Relaxed structures: Fm-3m Au(100) on R-3m NaN3(01-12)

7 cells of Au(100) on 3 of NaN3(01-12), with [01-3] along [20-2-1]; the film is strained by +2.7% and −3.9% in the plane and +0.8% along its normal. The learned potential PET-MAD placed the film on the substrate, for up to three pairs of terminations. DFT then relaxed up to 6 Å on each side of the interface, with the rest of the substrate held and the rest of the film rigid, and the same atoms of each slab alone.

The strained slab of Fm-3m Au(100) alone (Au42), relaxed in r2SCAN+rVV10:
42
Lattice="3.5514 5.4821 0 -7.1029 5.4821 0 0 0 24" pbc="T T F"
Au -2.499 1.972 6.875
Au 0.038 3.538 6.875
Au -4.021 4.321 6.875
Au 2.575 5.104 6.875
Au -1.484 5.888 6.875
Au -5.543 6.671 6.875
Au -3.006 8.237 6.875
Au -0.47 1.581 8.908
Au -1.992 3.93 8.908
Au -6.051 4.713 8.908
Au 0.545 5.496 8.908
Au -3.514 6.279 8.908
Au -0.977 7.846 8.908
Au -5.036 8.629 8.908
Au -2.499 1.972 10.979
Au 0.038 3.538 10.979
Au -4.021 4.322 10.979
Au 2.575 5.105 10.979
Au -1.484 5.888 10.979
Au -5.543 6.671 10.979
Au -3.006 8.237 10.979
Au -0.468 1.58 13.037
Au -1.99 3.929 13.037
Au -6.049 4.712 13.037
Au 0.547 5.495 13.037
Au -3.512 6.279 13.037
Au -0.975 7.845 13.037
Au -5.034 8.628 13.037
Au -2.501 1.966 15.123
Au 0.036 3.533 15.123
Au -4.023 4.316 15.123
Au 2.572 5.099 15.123
Au -1.487 5.882 15.123
Au -5.545 6.665 15.123
Au -3.009 8.232 15.123
Au -0.471 1.575 17.186
Au -1.994 3.925 17.186
Au -6.052 4.708 17.186
Au 0.543 5.491 17.186
Au -3.516 6.274 17.186
Au -0.979 7.841 17.186
Au -5.038 8.624 17.186
